Relaxed structures: bilayer InTeBr

The layers stand free in vacuum.

One layer alone (4 Br, 4 In and 4 Te atoms), relaxed in r2SCAN+rVV10:
12
Lattice="7.6215 0 0 0 8.334 0 0 0 25.92" pbc="T T F"
Br 6.87 2.963 14.148
Br 4.562 7.13 14.148
Te 2.821 2.175 14.811
Te 0.989 6.342 14.811
In 5.346 2.333 16.072
In 6.086 6.5 16.072
In 1.536 0.293 16.421
In 2.274 4.46 16.421
Te 6.634 0.452 17.682
Te 4.799 4.619 17.682
Br 0.748 3.837 18.345
Br 3.063 8.004 18.345
